Relaxed surfaces of MnPd3Ge2 (P-62m)

Miller indices refer to the conventional cell with roughly a = 6.7 Å, c = 7.1 Å. A slab's termination, or an adsorbate's site, needn't be the most stable one. Unless it was free, the lattice is the bulk crystal's, which may come from another functional.

A (0001) slab (12 Ge, 6 Mn and 18 Pd atoms, net moment 1.1 μB), relaxed in RPBE with the first 18 atoms held:
36
Lattice="6.7681 0 0 -3.3841 5.8614 0 0 0 26.9328" pbc="T T F"
Ge 0 0 10.738
Mn 2.735 0 10.738
Mn -1.368 2.369 10.738
Mn 2.016 3.492 10.738
Pd 4.986 0 12.483
Pd 0.891 1.543 12.483
Pd -2.493 4.318 12.483
Ge 3.384 1.954 12.598
Ge 0 3.908 12.598
Ge 0 0 14.335
Pd 2.67 0 14.335
Pd -1.335 2.313 14.335
Pd 2.049 3.549 14.335
Ge 3.384 1.954 16.072
Ge 0 3.908 16.072
Pd 4.986 0 16.187
Pd 0.891 1.543 16.187
Pd -2.493 4.318 16.187
Ge 0 0 7.09
Pd 2.56 0 7.328
Pd -1.28 2.217 7.328
Pd 2.104 3.644 7.328
Ge 3.384 1.954 8.761
Ge 0 3.908 8.761
Pd 4.971 0 9.04
Pd 0.898 1.556 9.04
Pd -2.486 4.305 9.04
Mn 2.728 0 17.91
Mn -1.364 2.362 17.91
Mn 2.02 3.499 17.91
Ge 0 0 17.955
Pd 4.928 0 19.563
Pd 0.92 1.593 19.563
Ge 3.384 1.954 19.605
Ge 0 3.908 19.605
Pd -2.464 4.268 19.563

A (0001) slab with H added as an adsorbate (12 Ge, 1 H, 6 Mn and 18 Pd atoms, net moment 0.6 μB), relaxed in RPBE with the first 27 atoms held:
37
Lattice="6.7681 0 0 -3.3841 5.8614 0 0 0 26.9328" pbc="T T F"
Ge 0 0 5.84
Pd 2.56 0 6.078
Pd -1.28 2.217 6.078
Pd 2.104 3.644 6.078
Ge 3.384 1.954 7.511
Ge 0 3.908 7.511
Pd 4.971 0 7.79
Pd 0.898 1.556 7.79
Pd -2.486 4.305 7.79
Ge 0 0 9.488
Mn 2.735 0 9.488
Mn -1.368 2.369 9.488
Mn 2.016 3.492 9.488
Pd 4.986 0 11.233
Pd 0.891 1.543 11.233
Pd -2.493 4.318 11.233
Ge 3.384 1.954 11.348
Ge 0 3.908 11.348
Ge 0 0 13.085
Pd 2.67 0 13.085
Pd -1.335 2.313 13.085
Pd 2.049 3.549 13.085
Ge 3.384 1.954 14.822
Ge 0 3.908 14.822
Pd 4.986 0 14.937
Pd 0.891 1.543 14.937
Pd -2.493 4.318 14.937
Mn 2.758 0 16.657
Ge 6.739 0 16.687
Mn -1.349 2.394 16.678
Mn 2.035 3.468 16.678
Pd 4.945 0 18.339
Pd 0.961 1.479 18.4
Ge 3.44 2.012 18.369
Ge 0.056 3.849 18.369
Pd -2.423 4.382 18.4
H 1.224 0 19.353

A (0001) slab with H added as an adsorbate (12 Ge, 1 H, 6 Mn and 18 Pd atoms, net moment 1.2 μB), relaxed in RPBE with the first 27 atoms held:
37
Lattice="6.7681 0 0 -3.3841 5.8614 0 0 0 26.9328" pbc="T T F"
Pd 4.928 0 6.12
Pd 0.92 1.593 6.12
Ge 3.384 1.954 6.078
Ge 0 3.908 6.078
Pd -2.464 4.268 6.12
Ge 0 0 7.728
Mn 2.728 0 7.772
Mn -1.364 2.362 7.772
Mn 2.02 3.499 7.772
Pd 4.986 0 9.496
Pd 0.891 1.543 9.496
Pd -2.493 4.318 9.496
Ge 3.384 1.954 9.61
Ge 0 3.908 9.61
Ge 0 0 11.348
Pd 2.67 0 11.348
Pd -1.335 2.313 11.348
Pd 2.049 3.549 11.348
Ge 3.384 1.954 13.085
Ge 0 3.908 13.085
Pd 4.986 0 13.2
Pd 0.891 1.543 13.2
Pd -2.493 4.318 13.2
Ge 0 0 14.945
Mn 2.735 0 14.945
Mn -1.368 2.369 14.945
Mn 2.016 3.492 14.945
Ge 0 3.908 16.566
Pd 4.983 0.17 16.664
Pd 1.04 1.462 16.664
Pd 4.13 4.23 16.664
Ge 3.384 1.954 17.381
Pd -1.001 2.441 18.401
Pd 1.771 3.774 18.402
Pd -0.77 5.508 18.401
Ge 0 0 18.575
H 0 3.907 19.175

A (0001) slab with H added as an adsorbate (12 Ge, 1 H, 6 Mn and 18 Pd atoms, net moment 0.8 μB), relaxed in RPBE with the first 27 atoms held:
37
Lattice="6.7681 0 0 -3.3841 5.8614 0 0 0 26.9328" pbc="T T F"
Ge 0 0 5.84
Pd 2.56 0 6.078
Pd -1.28 2.217 6.078
Pd 2.104 3.644 6.078
Ge 3.384 1.954 7.511
Ge 0 3.908 7.511
Pd 4.971 0 7.79
Pd 0.898 1.556 7.79
Pd -2.486 4.305 7.79
Ge 0 0 9.488
Mn 2.735 0 9.488
Mn -1.368 2.369 9.488
Mn 2.016 3.492 9.488
Pd 4.986 0 11.233
Pd 0.891 1.543 11.233
Pd -2.493 4.318 11.233
Ge 3.384 1.954 11.348
Ge 0 3.908 11.348
Ge 0 0 13.085
Pd 2.67 0 13.085
Pd -1.335 2.313 13.085
Pd 2.049 3.549 13.085
Ge 3.384 1.954 14.822
Ge 0 3.908 14.822
Pd 4.986 0 14.937
Pd 0.891 1.543 14.937
Pd -2.493 4.318 14.937
Mn 2.777 0.003 16.699
Mn -1.39 2.408 16.702
Mn 1.993 3.458 16.699
Ge -3.383 5.859 16.662
Ge 3.381 1.958 18.345
Ge -0.002 3.913 18.345
Pd 5.039 0.005 18.429
Pd 0.861 1.5 18.429
Pd -2.522 4.367 18.436
H -0.014 0.025 19.307

A (0001) slab (12 Ge, 6 Mn and 18 Pd atoms, net moment 1 μB), relaxed in RPBE with the first 27 atoms held:
36
Lattice="6.7681 0 0 -3.3841 5.8614 0 0 0 26.9328" pbc="T T F"
Pd 4.928 0 6.12
Pd 0.92 1.593 6.12
Ge 3.384 1.954 6.078
Ge 0 3.908 6.078
Pd -2.464 4.268 6.12
Ge 0 0 7.728
Mn 2.728 0 7.772
Mn -1.364 2.362 7.772
Mn 2.02 3.499 7.772
Pd 4.986 0 9.496
Pd 0.891 1.543 9.496
Pd -2.493 4.318 9.496
Ge 3.384 1.954 9.61
Ge 0 3.908 9.61
Ge 0 0 11.348
Pd 2.67 0 11.348
Pd -1.335 2.313 11.348
Pd 2.049 3.549 11.348
Ge 3.384 1.954 13.085
Ge 0 3.908 13.085
Pd 4.986 0 13.2
Pd 0.891 1.543 13.2
Pd -2.493 4.318 13.2
Ge 0 0 14.945
Mn 2.735 0 14.945
Mn -1.368 2.369 14.945
Mn 2.016 3.492 14.945
Pd 0.892 1.558 16.645
Pd -2.48 4.31 16.645
Pd 1.589 5.854 16.645
Ge 3.384 1.954 16.892
Ge 0 3.908 16.94
Pd 2.565 0.016 18.352
Pd 5.472 2.213 18.353
Pd 2.116 3.632 18.353
Ge 0 0 18.594
